Relaxed structures from a DFT study of Ti on W's site beside a vacancy of S in free-standing monolayer 2H-WS2

They can include metastable forms and reference structures, such as a clean host or a free molecule. Learned potentials proposed many of the starting structures, and made any amorphous part.

A slab (S71TiW35, charge +2), relaxed in r2SCAN+rVV10:
107
Lattice="19.0199 0 0 -9.5099 16.4717 0 0 0 19" pbc="T T F"
S 3.199 1.853 7.927
S 15.822 1.85 7.924
S -1.627 4.636 7.923
S 1.628 4.629 7.925
S -7.839 15.475 7.856
S 7.84 15.476 7.858
S 6.358 1.846 7.98
S 9.509 1.835 7.995
S 12.662 1.847 7.98
S 4.774 4.589 7.994
S 7.928 4.583 8.007
S 11.092 4.583 8.007
S 14.245 4.589 7.994
S -3.18 7.339 7.994
S 0 7.332 7.982
S 3.18 7.337 7.992
S 6.348 7.322 8.006
S 9.509 7.311 8.008
S 12.672 7.323 8.006
S 7.917 10.045 7.996
S 11.104 10.044 7.996
S -4.748 10.052 7.993
S -1.587 10.071 7.991
S 1.586 10.07 7.991
S 4.747 10.051 7.992
S -6.32 12.769 7.971
S -3.156 12.803 7.983
S -0.001 12.806 7.987
S 3.155 12.803 7.981
S 6.32 12.769 7.969
S 9.51 12.757 7.955
S -4.715 15.542 7.953
S 4.712 15.54 7.952
S -1.577 15.559 7.985
S 1.576 15.559 7.985
S 0 1.777 8.264
Ti 9.517 16.203 9.33
W 3.188 0.008 9.472
W 6.341 0.009 9.538
W 12.676 0.012 9.537
W 15.829 0.003 9.471
W 4.754 2.744 9.535
W 14.271 2.742 9.534
W -1.644 2.859 9.454
W 1.643 2.853 9.462
W 0.002 5.471 9.519
W 9.511 10.963 9.55
W -4.748 13.72 9.534
W 4.749 13.718 9.532
W 7.923 13.706 9.502
W 11.094 13.7 9.503
W 9.51 0.002 9.556
W 7.929 2.749 9.563
W 11.089 2.747 9.563
W -3.177 5.506 9.555
W 3.175 5.508 9.555
W 6.342 5.496 9.571
W 9.511 5.489 9.576
W 12.677 5.498 9.57
W -4.756 8.236 9.569
W -1.587 8.242 9.553
W 1.587 8.24 9.552
W 4.757 8.235 9.568
W 7.93 8.232 9.573
W 11.088 8.229 9.573
W -6.327 10.965 9.556
W -3.173 10.98 9.558
W 0.001 10.98 9.556
W 3.171 10.982 9.557
W 6.326 10.963 9.555
W -1.58 13.729 9.552
W 1.579 13.726 9.551
S -7.936 15.595 11.012
S 7.935 15.594 11.008
S 3.095 1.835 11.061
S 6.329 1.831 11.113
S 9.509 1.825 11.129
S 12.692 1.832 11.111
S 15.929 1.834 11.057
S -1.567 4.57 11.099
S 1.569 4.57 11.102
S 4.751 4.566 11.116
S 7.921 4.573 11.137
S 11.099 4.572 11.136
S 14.268 4.566 11.115
S -3.164 7.325 11.127
S 0 7.299 11.098
S 3.164 7.325 11.127
S 6.341 7.323 11.139
S 9.509 7.315 11.144
S 12.678 7.323 11.139
S -4.749 10.066 11.132
S -1.585 10.068 11.122
S 1.586 10.067 11.121
S 4.748 10.066 11.131
S 7.92 10.069 11.126
S 11.099 10.068 11.127
S -6.347 12.816 11.095
S -3.171 12.82 11.114
S 0 12.812 11.12
S 3.171 12.82 11.114
S 6.347 12.816 11.094
S 9.509 12.813 11.084
S -4.771 15.568 11.077
S -1.594 15.562 11.113
S 1.593 15.561 11.113
S 4.769 15.567 11.075

A slab (S71TiW35, charge +2, net moment 2 μB), relaxed in r2SCAN+rVV10:
107
Lattice="19.0199 0 0 -9.5099 16.4717 0 0 0 19" pbc="T T F"
S 3.2 1.853 7.917
S 15.819 1.853 7.919
S -1.631 4.631 7.925
S 1.629 4.631 7.924
S -7.851 15.475 7.866
S 7.849 15.476 7.867
S 6.356 1.846 7.976
S 9.51 1.837 7.991
S 12.663 1.847 7.977
S 4.773 4.592 7.988
S 7.929 4.584 8.001
S 11.09 4.584 8.001
S 14.246 4.592 7.99
S -3.182 7.338 7.988
S -0.001 7.332 7.98
S 3.181 7.338 7.987
S 6.347 7.323 8.001
S 9.51 7.315 8.004
S 12.672 7.323 8.002
S 7.919 10.047 7.991
S 11.1 10.047 7.992
S -4.748 10.052 7.989
S -1.586 10.068 7.987
S 1.584 10.068 7.986
S 4.747 10.052 7.988
S -6.315 12.767 7.965
S -3.156 12.801 7.976
S 0 12.807 7.982
S 3.154 12.801 7.977
S 6.314 12.767 7.965
S 9.509 12.769 7.958
S -4.716 15.544 7.952
S 4.715 15.544 7.953
S -1.576 15.558 7.979
S 1.575 15.558 7.979
S -0.001 1.801 8.241
Ti 9.51 16.249 9.333
W 3.183 0.006 9.467
W 6.346 0.01 9.53
W 9.509 0.001 9.548
W 12.673 0.01 9.532
W 15.835 0.006 9.468
W 4.751 2.743 9.53
W 14.268 2.743 9.532
W 1.645 2.846 9.456
W 17.374 2.847 9.457
W 0 5.473 9.515
W 3.178 5.51 9.549
W -1.588 8.24 9.548
W 1.587 8.24 9.547
W -6.329 10.964 9.55
W -0.001 10.98 9.549
W 6.328 10.964 9.549
W 9.509 10.97 9.544
W -7.91 13.704 9.498
W -4.748 13.717 9.526
W -1.581 13.727 9.543
W 1.58 13.727 9.544
W 4.747 13.717 9.526
W 7.908 13.704 9.499
W 7.928 2.75 9.556
W 11.09 2.75 9.557
W -3.179 5.511 9.55
W 6.342 5.497 9.563
W 9.509 5.49 9.569
W 12.676 5.497 9.565
W 4.756 8.236 9.561
W 7.928 8.233 9.566
W 11.091 8.233 9.567
W 14.263 8.236 9.562
W -3.169 10.98 9.551
W 3.168 10.98 9.551
S 3.101 1.83 11.049
S -7.936 15.588 11.001
S 7.936 15.587 11.002
S 6.328 1.83 11.102
S 9.509 1.826 11.119
S 12.69 1.83 11.104
S 15.918 1.83 11.051
S -1.569 4.566 11.089
S 1.568 4.565 11.088
S 4.751 4.568 11.106
S 7.921 4.573 11.128
S 11.097 4.573 11.129
S 14.267 4.569 11.108
S -3.166 7.327 11.121
S 0 7.302 11.094
S 3.165 7.327 11.12
S 6.34 7.324 11.13
S 9.509 7.319 11.134
S 12.679 7.324 11.131
S -4.749 10.068 11.123
S -1.584 10.067 11.114
S 1.583 10.067 11.114
S 4.747 10.067 11.122
S 7.923 10.071 11.118
S 11.096 10.071 11.118
S -6.34 12.813 11.088
S -3.171 12.819 11.105
S -0.001 12.812 11.11
S 3.169 12.818 11.105
S 6.339 12.813 11.088
S 9.51 12.823 11.074
S -4.77 15.568 11.064
S -1.592 15.56 11.104
S 1.59 15.559 11.105
S 4.769 15.567 11.065

A slab (S71TiW35, net moment 2 μB), relaxed in r2SCAN+rVV10:
107
Lattice="19.0199 0 0 -9.5099 16.4717 0 0 0 19" pbc="T T F"
S 3.186 1.852 7.903
S 15.834 1.852 7.904
S -1.614 4.594 7.896
S 1.614 4.593 7.895
S 0 7.328 7.944
S -7.902 15.516 7.915
S 7.902 15.516 7.916
S -4.735 15.554 7.947
S 4.735 15.554 7.949
S 0 1.835 7.958
S 6.346 1.838 7.962
S 9.51 1.836 7.975
S 12.674 1.838 7.964
S 4.766 4.584 7.962
S 7.928 4.579 7.977
S 11.092 4.579 7.978
S 14.254 4.583 7.964
S -3.177 7.325 7.958
S 3.177 7.325 7.957
S 6.344 7.321 7.975
S 9.51 7.321 7.982
S 12.677 7.321 7.975
S -4.751 10.058 7.969
S -1.584 10.066 7.96
S 1.584 10.066 7.96
S 4.751 10.058 7.969
S 7.925 10.061 7.974
S 11.095 10.061 7.974
S -6.315 12.786 7.953
S -3.16 12.806 7.961
S 0 12.811 7.963
S 3.16 12.806 7.961
S 6.315 12.786 7.954
S 9.51 12.81 7.968
S -1.578 15.559 7.962
S 1.578 15.559 7.963
W -1.585 2.777 9.42
W 1.585 2.777 9.42
Ti 9.511 16.456 9.413
W 3.164 0.021 9.473
W 6.344 0.003 9.519
W 9.51 0.001 9.531
W 12.675 0.003 9.52
W 15.856 0.02 9.474
W 4.743 2.748 9.513
W 7.922 2.748 9.536
W 11.099 2.748 9.537
W 14.277 2.747 9.514
W -3.164 5.491 9.515
W 0 5.467 9.475
W 3.164 5.491 9.514
W 6.34 5.492 9.536
W 9.51 5.491 9.543
W 12.68 5.492 9.537
W -4.751 8.231 9.533
W -1.585 8.231 9.516
W 1.586 8.231 9.516
W 4.751 8.231 9.533
W 7.923 8.237 9.541
W 11.097 8.237 9.541
W -6.334 10.974 9.531
W -3.164 10.978 9.527
W 0 10.978 9.524
W 3.164 10.979 9.528
W 6.334 10.973 9.531
W 9.51 10.987 9.532
W -7.885 13.715 9.506
W -4.748 13.725 9.516
W -1.583 13.728 9.526
W 1.583 13.727 9.526
W 4.747 13.724 9.517
W 7.885 13.716 9.507
S 3.089 1.839 11.033
S 15.932 1.839 11.034
S -1.551 4.532 11.04
S 1.552 4.531 11.04
S -7.939 15.591 11.013
S 7.939 15.59 11.013
S 6.321 1.829 11.085
S 9.51 1.83 11.097
S 12.699 1.829 11.086
S 4.741 4.571 11.083
S 7.92 4.574 11.103
S 11.099 4.574 11.103
S 14.279 4.571 11.084
S -3.158 7.311 11.087
S 0 7.29 11.061
S 3.158 7.311 11.086
S 6.334 7.32 11.101
S 9.51 7.323 11.105
S 12.686 7.32 11.102
S -4.746 10.063 11.094
S -1.58 10.057 11.086
S 1.58 10.057 11.086
S 4.746 10.063 11.094
S 7.924 10.072 11.098
S 11.096 10.073 11.098
S -6.324 12.811 11.085
S -3.167 12.814 11.087
S 0 12.809 11.088
S 3.167 12.814 11.087
S 6.324 12.811 11.085
S 9.511 12.839 11.065
S -4.772 15.574 11.06
S -1.589 15.558 11.089
S 1.588 15.558 11.09
S 4.772 15.573 11.061

A slab (S71TiW35), relaxed in r2SCAN+rVV10:
107
Lattice="19.0199 0 0 -9.5099 16.4717 0 0 0 19" pbc="T T F"
S 3.206 1.85 7.909
S 15.813 1.85 7.909
S -1.628 4.621 7.916
S 1.627 4.621 7.916
S -7.862 15.47 7.87
S -4.724 15.546 7.949
S 4.723 15.546 7.949
S 7.862 15.47 7.87
S 6.355 1.842 7.971
S 9.51 1.838 7.989
S 12.665 1.842 7.972
S 4.772 4.592 7.985
S 7.93 4.583 7.998
S 11.09 4.583 7.998
S 14.248 4.592 7.985
S -3.182 7.335 7.981
S 0 7.334 7.969
S 3.181 7.335 7.981
S 6.345 7.323 7.999
S 9.51 7.319 8.005
S 12.675 7.323 7.999
S -4.75 10.055 7.989
S -1.584 10.067 7.98
S 1.584 10.067 7.98
S 4.75 10.055 7.989
S 7.923 10.051 7.992
S 11.097 10.051 7.992
S -6.314 12.769 7.96
S -3.159 12.801 7.973
S 0 12.809 7.979
S 3.158 12.801 7.974
S 6.314 12.769 7.96
S 9.51 12.779 7.965
S -1.576 15.556 7.973
S 1.575 15.556 7.974
S -0.001 1.792 8.228
W 1.64 2.825 9.441
W 17.38 2.825 9.441
Ti 9.51 16.267 9.351
W 3.174 0.018 9.462
W 6.346 0.004 9.526
W 9.51 0.001 9.544
W 12.674 0.004 9.526
W 15.845 0.017 9.462
W 4.755 2.746 9.524
W 14.265 2.746 9.524
W -3.171 5.507 9.542
W 0 5.475 9.502
W 3.171 5.507 9.542
W -1.588 8.236 9.54
W 1.588 8.236 9.54
W -6.332 10.97 9.549
W -3.165 10.979 9.547
W 0 10.98 9.544
W 3.165 10.979 9.547
W 6.332 10.97 9.549
W 9.51 10.974 9.546
W -7.897 13.702 9.502
W -4.751 13.717 9.523
W -1.584 13.727 9.539
W 1.583 13.727 9.539
W 4.751 13.717 9.523
W 7.897 13.702 9.503
W 7.924 2.748 9.552
W 11.095 2.748 9.553
W 6.343 5.494 9.56
W 9.51 5.491 9.567
W 12.676 5.494 9.56
W -4.754 8.235 9.558
W 4.754 8.235 9.558
W 7.924 8.234 9.565
W 11.095 8.234 9.565
S 3.105 1.831 11.046
S 15.915 1.831 11.046
S -7.935 15.582 11.009
S 7.935 15.583 11.009
S 6.325 1.827 11.099
S 9.51 1.827 11.113
S 12.694 1.827 11.099
S -1.562 4.554 11.076
S 1.561 4.554 11.076
S 4.747 4.568 11.103
S 7.922 4.571 11.125
S 11.098 4.571 11.125
S 14.273 4.568 11.103
S -3.163 7.321 11.115
S 0 7.297 11.084
S 3.162 7.321 11.115
S 6.336 7.321 11.127
S 9.51 7.321 11.13
S 12.683 7.321 11.127
S -4.748 10.068 11.117
S -1.581 10.063 11.108
S 1.581 10.063 11.108
S 4.747 10.068 11.117
S 7.924 10.072 11.118
S 11.095 10.073 11.118
S -6.334 12.813 11.093
S -3.172 12.818 11.1
S 0 12.813 11.104
S 3.172 12.818 11.101
S 6.334 12.813 11.094
S 9.51 12.832 11.074
S -4.778 15.573 11.058
S -1.592 15.559 11.101
S 1.591 15.559 11.101
S 4.777 15.572 11.058

A slab (S71TiW35, charge +1, net moment 1 μB), relaxed in r2SCAN+rVV10:
107
Lattice="19.0199 0 0 -9.5099 16.4717 0 0 0 19" pbc="T T F"
S 3.201 1.85 7.919
S 15.819 1.85 7.92
S -1.627 4.627 7.92
S 1.627 4.627 7.919
S -7.851 15.474 7.864
S 7.852 15.474 7.864
S 6.356 1.844 7.975
S 9.51 1.836 7.992
S 12.664 1.844 7.975
S 4.773 4.59 7.989
S 7.929 4.583 8.002
S 11.091 4.583 8.002
S 14.247 4.59 7.989
S -3.181 7.336 7.987
S 0 7.334 7.975
S 3.181 7.336 7.987
S 6.346 7.322 8.002
S 9.51 7.315 8.005
S 12.674 7.322 8.002
S 7.92 10.047 7.993
S 11.1 10.047 7.993
S -4.749 10.054 7.99
S -1.585 10.069 7.985
S 1.586 10.069 7.985
S 4.749 10.054 7.99
S -6.318 12.77 7.966
S -3.158 12.802 7.978
S 0 12.808 7.983
S 3.158 12.802 7.978
S 6.318 12.77 7.966
S 9.51 12.767 7.958
S -4.718 15.543 7.951
S 4.719 15.543 7.951
S -1.576 15.558 7.98
S 1.576 15.558 7.98
S 0 1.788 8.23
Ti 9.511 16.239 9.342
W -1.638 2.842 9.45
W 1.638 2.842 9.45
W 3.183 0.008 9.468
W 6.344 0.008 9.532
W 9.51 0.002 9.549
W 12.676 0.008 9.532
W 15.837 0.008 9.469
W 4.754 2.744 9.53
W 14.267 2.744 9.53
W -3.173 5.506 9.548
W 0 5.473 9.51
W 3.173 5.506 9.548
W -1.588 8.239 9.546
W 1.588 8.239 9.546
W 0 10.98 9.549
W 9.51 10.969 9.547
W -4.75 13.719 9.528
W -1.582 13.727 9.545
W 1.582 13.727 9.545
W 4.75 13.719 9.528
W 7.914 13.702 9.503
W 11.106 13.703 9.503
W 7.927 2.748 9.557
W 11.094 2.748 9.557
W 6.343 5.495 9.564
W 9.51 5.49 9.57
W 12.677 5.495 9.564
W -4.755 8.235 9.562
W 4.756 8.235 9.562
W 7.927 8.232 9.568
W 11.093 8.232 9.568
W -6.33 10.966 9.552
W -3.169 10.98 9.552
W 3.169 10.98 9.551
W 6.33 10.966 9.552
S -7.935 15.589 11.011
S 7.936 15.589 11.011
S 3.097 1.833 11.051
S 6.327 1.829 11.106
S 9.51 1.826 11.12
S 12.694 1.829 11.106
S 15.923 1.833 11.052
S -1.564 4.563 11.089
S 1.564 4.563 11.089
S 4.749 4.567 11.109
S 7.922 4.572 11.13
S 11.098 4.572 11.13
S 14.271 4.567 11.109
S -3.164 7.323 11.12
S 0 7.299 11.09
S 3.164 7.323 11.12
S 6.339 7.322 11.132
S 9.51 7.318 11.136
S 12.681 7.322 11.132
S -4.748 10.067 11.123
S -1.583 10.065 11.114
S 1.583 10.065 11.114
S 4.749 10.067 11.123
S 7.923 10.069 11.121
S 11.097 10.07 11.121
S -6.342 12.815 11.093
S -3.172 12.819 11.107
S 0 12.813 11.111
S 3.172 12.819 11.107
S 6.342 12.815 11.093
S 9.51 12.821 11.081
S -4.772 15.57 11.068
S -1.592 15.56 11.106
S 1.592 15.56 11.106
S 4.773 15.57 11.068

A slab (S71TiW35, charge +1, net moment 3 μB), relaxed in r2SCAN+rVV10:
107
Lattice="19.0199 0 0 -9.5099 16.4717 0 0 0 19" pbc="T T F"
S 3.177 1.85 7.91
S 15.842 1.85 7.91
S -1.615 4.61 7.893
S 1.614 4.609 7.893
S -0.001 7.333 7.947
S 9.509 12.792 7.949
S -7.887 15.517 7.895
S -4.727 15.548 7.943
S 4.726 15.548 7.943
S 7.886 15.518 7.895
S -0.001 1.835 7.977
S 6.346 1.841 7.962
S 9.509 1.836 7.973
S 12.673 1.841 7.962
S 4.766 4.582 7.963
S 7.927 4.58 7.978
S 11.092 4.58 7.978
S 14.252 4.583 7.963
S -3.179 7.33 7.959
S 3.178 7.33 7.959
S 6.344 7.321 7.974
S 9.509 7.317 7.979
S 12.675 7.321 7.974
S -4.751 10.058 7.966
S -1.586 10.07 7.961
S 1.585 10.07 7.961
S 4.75 10.058 7.966
S 7.921 10.056 7.971
S 11.097 10.056 7.971
S -6.324 12.787 7.955
S -3.16 12.806 7.959
S -0.001 12.81 7.962
S 3.159 12.806 7.959
S 6.323 12.787 7.955
S -1.579 15.559 7.964
S 1.577 15.559 7.964
W -1.585 2.811 9.425
W 1.584 2.811 9.425
Ti 9.51 16.402 9.386
W 3.175 0.001 9.472
W 6.342 0.008 9.519
W 9.509 0.002 9.531
W 12.677 0.008 9.519
W 15.842 0.001 9.472
W 4.74 2.743 9.513
W 7.923 2.747 9.537
W 11.096 2.747 9.537
W 14.279 2.743 9.513
W -3.168 5.495 9.517
W -0.001 5.472 9.479
W 3.166 5.495 9.517
W 6.338 5.494 9.537
W 9.509 5.491 9.544
W 12.68 5.494 9.537
W -4.754 8.234 9.534
W -1.587 8.236 9.518
W 1.585 8.236 9.518
W 4.753 8.234 9.534
W 7.925 8.234 9.54
W 11.093 8.234 9.541
W -6.333 10.971 9.529
W -3.169 10.98 9.528
W -0.001 10.98 9.525
W 3.167 10.98 9.528
W 6.331 10.971 9.529
W 9.509 10.981 9.527
W -7.917 13.719 9.497
W -4.749 13.724 9.514
W -1.583 13.727 9.526
W 1.581 13.726 9.526
W 4.748 13.724 9.515
W 7.915 13.718 9.497
S 3.078 1.837 11.026
S 15.94 1.837 11.026
S -7.939 15.597 11.008
S 7.937 15.597 11.008
S 6.321 1.831 11.086
S 9.509 1.829 11.099
S 12.697 1.831 11.086
S -1.554 4.548 11.05
S 1.553 4.548 11.05
S 4.742 4.569 11.083
S 7.919 4.575 11.104
S 11.099 4.574 11.103
S 14.277 4.569 11.083
S -3.161 7.317 11.088
S -0.001 7.298 11.064
S 3.16 7.317 11.088
S 6.336 7.322 11.102
S 9.509 7.321 11.107
S 12.683 7.322 11.103
S -4.749 10.064 11.096
S -1.583 10.062 11.088
S 1.582 10.061 11.088
S 4.748 10.064 11.096
S 7.922 10.071 11.095
S 11.096 10.071 11.096
S -6.34 12.815 11.074
S -3.17 12.815 11.088
S -0.001 12.81 11.091
S 3.168 12.815 11.088
S 6.338 12.816 11.074
S 9.509 12.826 11.067
S -4.766 15.567 11.063
S -1.59 15.559 11.089
S 1.589 15.559 11.089
S 4.765 15.567 11.063

A slab (S71TiW35, charge +1, net moment 1 μB), relaxed in HSE06:
107
Lattice="18.9535 0 0 -9.4768 16.4142 0 0 0 19" pbc="T T F"
S 3.189 1.846 7.93
S 15.765 1.846 7.931
S -1.622 4.609 7.926
S 1.622 4.609 7.926
S -7.822 15.421 7.868
S 7.822 15.421 7.868
S 6.333 1.838 7.982
S 9.477 1.83 7.999
S 12.62 1.838 7.982
S 4.756 4.574 7.995
S 7.902 4.566 8.008
S 11.052 4.566 8.008
S 14.197 4.574 7.995
S -3.17 7.31 7.993
S 0 7.308 7.981
S 3.17 7.31 7.993
S 6.323 7.296 8.007
S 9.477 7.289 8.011
S 12.63 7.296 8.007
S -4.733 10.019 7.995
S -1.58 10.034 7.991
S 1.579 10.034 7.991
S 4.732 10.019 7.995
S 7.892 10.01 7.998
S 11.061 10.01 7.998
S -6.297 12.726 7.971
S 6.297 12.725 7.971
S 9.477 12.72 7.96
S -3.148 12.758 7.984
S 0 12.764 7.989
S 3.148 12.758 7.984
S -4.701 15.49 7.956
S -1.57 15.504 7.986
S 1.57 15.504 7.986
S 4.701 15.49 7.956
S 0 1.772 8.219
Ti 9.477 16.165 9.342
W 3.175 0.006 9.471
W 6.322 0.008 9.534
W 12.632 0.008 9.534
W 15.778 0.006 9.472
W 4.739 2.737 9.532
W 14.215 2.737 9.532
W -1.625 2.834 9.453
W 1.625 2.834 9.453
W -3.162 5.486 9.55
W 0 5.454 9.512
W 3.161 5.486 9.55
W -1.583 8.21 9.547
W 1.582 8.21 9.547
W 9.477 10.93 9.547
W -4.734 13.674 9.529
W -1.577 13.679 9.546
W 1.577 13.679 9.546
W 4.734 13.674 9.529
W 7.89 13.652 9.502
W 11.063 13.652 9.502
W 9.477 0.002 9.551
W 7.898 2.738 9.559
W 11.055 2.738 9.559
W 6.321 5.476 9.566
W 9.477 5.471 9.572
W 12.632 5.476 9.566
W -4.739 8.207 9.563
W 4.739 8.207 9.563
W 7.899 8.202 9.569
W 11.054 8.202 9.569
W -6.308 10.928 9.552
W -3.158 10.942 9.552
W 0 10.943 9.551
W 3.157 10.942 9.552
W 6.308 10.928 9.552
S 3.089 1.828 11.048
S 15.864 1.828 11.048
S -7.909 15.534 11.008
S 7.909 15.534 11.008
S 6.305 1.822 11.104
S 9.477 1.82 11.117
S 12.648 1.822 11.104
S -1.559 4.55 11.088
S 1.559 4.549 11.088
S 4.733 4.552 11.107
S 7.894 4.556 11.127
S 11.059 4.556 11.127
S 14.22 4.552 11.107
S -3.153 7.298 11.116
S 0 7.274 11.087
S 3.153 7.298 11.116
S 6.316 7.296 11.128
S 9.477 7.293 11.132
S 12.637 7.296 11.128
S -4.733 10.033 11.119
S -1.578 10.03 11.11
S 1.577 10.03 11.11
S 4.732 10.032 11.119
S 7.895 10.034 11.117
S 11.058 10.034 11.117
S -6.322 12.77 11.088
S -3.163 12.774 11.103
S 0 12.769 11.108
S 3.162 12.774 11.103
S 6.321 12.77 11.088
S 9.477 12.774 11.077
S -4.755 15.515 11.067
S -1.586 15.505 11.103
S 1.586 15.505 11.103
S 4.755 15.515 11.068

A slab (S71TiW35, charge +1, net moment 3 μB), relaxed in HSE06:
107
Lattice="18.9535 0 0 -9.4768 16.4142 0 0 0 19" pbc="T T F"
S 3.166 1.842 7.924
S 15.787 1.842 7.924
S -1.611 4.598 7.904
S 1.61 4.597 7.904
S 9.476 12.742 7.949
S -7.847 15.46 7.895
S 7.847 15.46 7.896
S 0 1.827 8.002
S 6.325 1.834 7.969
S 9.477 1.829 7.981
S 12.628 1.834 7.97
S 4.749 4.567 7.972
S 7.9 4.563 7.985
S 11.053 4.563 7.985
S 14.204 4.568 7.972
S -3.169 7.306 7.968
S 0 7.31 7.958
S 3.168 7.306 7.968
S 6.322 7.296 7.981
S 9.476 7.291 7.985
S 12.631 7.296 7.982
S -4.735 10.024 7.973
S -1.58 10.035 7.97
S 1.58 10.035 7.97
S 4.734 10.024 7.973
S 7.894 10.019 7.976
S 11.059 10.019 7.976
S -6.304 12.742 7.961
S 6.303 12.742 7.961
S -3.15 12.761 7.968
S 0 12.766 7.972
S 3.149 12.761 7.968
S -4.705 15.492 7.951
S -1.572 15.504 7.973
S 1.571 15.504 7.973
S 4.704 15.492 7.951
W -1.584 2.816 9.437
W 1.584 2.815 9.437
Ti 9.478 16.307 9.375
W 6.322 0.008 9.524
W 9.477 0.003 9.536
W 12.631 0.008 9.524
W 4.727 2.735 9.518
W 7.896 2.738 9.54
W 11.057 2.738 9.54
W 14.226 2.735 9.519
W -3.159 5.478 9.523
W 0 5.456 9.487
W 3.158 5.478 9.523
W 6.317 5.475 9.541
W 9.476 5.472 9.546
W 12.636 5.475 9.541
W -4.739 8.207 9.537
W -1.582 8.209 9.524
W 1.581 8.209 9.524
W 4.739 8.207 9.537
W 7.898 8.205 9.543
W 11.054 8.205 9.543
W -6.311 10.933 9.531
W -3.158 10.941 9.532
W 0 10.942 9.53
W 3.158 10.941 9.532
W 6.31 10.933 9.531
W 9.476 10.941 9.527
W -4.733 13.675 9.518
W -1.577 13.678 9.531
W 1.577 13.678 9.531
W 4.732 13.675 9.518
W 7.897 13.668 9.497
W 11.055 13.668 9.497
W -6.302 16.407 9.479
W 6.301 16.407 9.479
S 3.077 1.828 11.026
S 15.876 1.828 11.026
S -7.909 15.54 11.005
S 7.909 15.54 11.005
S 6.302 1.825 11.087
S 9.476 1.824 11.098
S 12.651 1.825 11.087
S -1.552 4.543 11.058
S 1.551 4.542 11.058
S 4.728 4.555 11.084
S 7.893 4.559 11.102
S 11.06 4.559 11.102
S 14.225 4.555 11.084
S -3.153 7.295 11.088
S 0 7.276 11.066
S 3.152 7.294 11.088
S 6.316 7.296 11.101
S 9.476 7.296 11.105
S 12.637 7.297 11.101
S -4.735 10.031 11.096
S -1.578 10.028 11.088
S 1.577 10.027 11.088
S 4.734 10.031 11.096
S 7.896 10.035 11.093
S 11.057 10.035 11.093
S -6.323 12.771 11.072
S -3.16 12.769 11.087
S 0 12.765 11.091
S 3.16 12.769 11.087
S 6.322 12.771 11.072
S 9.476 12.777 11.068
S -4.744 15.508 11.065
S -1.583 15.504 11.089
S 1.583 15.504 11.089
S 4.743 15.508 11.065

A slab (S71TiW35, charge +1, net moment 1 μB), relaxed in HSE06:
107
Lattice="18.9535 0 0 -9.4768 16.4142 0 0 0 19" pbc="T T F"
S 3.188 1.847 7.929
S 15.765 1.848 7.93
S -1.623 4.612 7.925
S 1.622 4.612 7.924
S -7.822 15.423 7.868
S 7.822 15.423 7.868
S 6.333 1.839 7.981
S 9.477 1.833 7.998
S 12.62 1.84 7.982
S 4.756 4.576 7.994
S 7.902 4.568 8.007
S 11.052 4.568 8.008
S 14.197 4.577 7.995
S -3.171 7.313 7.993
S 0 7.311 7.981
S 3.17 7.312 7.992
S 6.323 7.298 8.007
S 9.477 7.291 8.011
S 12.63 7.298 8.007
S -4.733 10.021 7.996
S -1.58 10.037 7.991
S 1.58 10.037 7.991
S 4.732 10.021 7.995
S 7.892 10.012 7.998
S 11.061 10.012 7.999
S -6.297 12.727 7.971
S 6.297 12.727 7.971
S 9.477 12.722 7.961
S -3.148 12.76 7.984
S 0 12.767 7.989
S 3.148 12.76 7.984
S -4.701 15.491 7.956
S -1.57 15.506 7.986
S 1.57 15.506 7.986
S 4.701 15.492 7.956
S 0 1.775 8.214
Ti 9.476 16.169 9.34
W 3.175 0.007 9.471
W 6.322 0.01 9.534
W 12.632 0.01 9.534
W 15.778 0.008 9.471
W 4.738 2.739 9.531
W 14.215 2.74 9.532
W -1.623 2.838 9.452
W 1.623 2.837 9.451
W -3.162 5.488 9.55
W 0 5.457 9.511
W 3.161 5.488 9.549
W -1.583 8.213 9.547
W 1.583 8.212 9.547
W 9.477 10.932 9.547
W -4.734 13.676 9.53
W -1.577 13.681 9.547
W 1.577 13.681 9.547
W 4.735 13.676 9.529
W 7.891 13.654 9.502
W 11.063 13.653 9.502
W 9.477 0.005 9.551
W 7.898 2.74 9.559
W 11.055 2.74 9.559
W 6.321 5.478 9.565
W 9.477 5.473 9.571
W 12.632 5.478 9.566
W -4.74 8.209 9.564
W 4.739 8.209 9.563
W 7.899 8.204 9.569
W 11.054 8.204 9.569
W -6.308 10.93 9.553
W -3.158 10.944 9.553
W 0 10.945 9.551
W 3.158 10.944 9.552
W 6.308 10.93 9.552
S 3.087 1.831 11.046
S 15.866 1.831 11.047
S -7.91 15.537 11.007
S 7.909 15.537 11.007
S 6.304 1.824 11.103
S 9.477 1.823 11.117
S 12.649 1.825 11.104
S -1.559 4.552 11.087
S 1.559 4.552 11.086
S 4.733 4.554 11.106
S 7.894 4.558 11.126
S 11.059 4.558 11.126
S 14.22 4.554 11.107
S -3.153 7.301 11.116
S 0 7.276 11.086
S 3.153 7.3 11.115
S 6.316 7.298 11.128
S 9.476 7.295 11.132
S 12.637 7.298 11.129
S -4.733 10.035 11.12
S -1.577 10.032 11.111
S 1.578 10.032 11.11
S 4.732 10.034 11.119
S 7.895 10.035 11.117
S 11.058 10.035 11.117
S -6.321 12.772 11.089
S -3.163 12.776 11.103
S 0 12.771 11.108
S 3.163 12.776 11.103
S 6.321 12.772 11.089
S 9.477 12.776 11.077
S -4.755 15.517 11.068
S -1.586 15.508 11.103
S 1.586 15.508 11.103
S 4.755 15.518 11.068
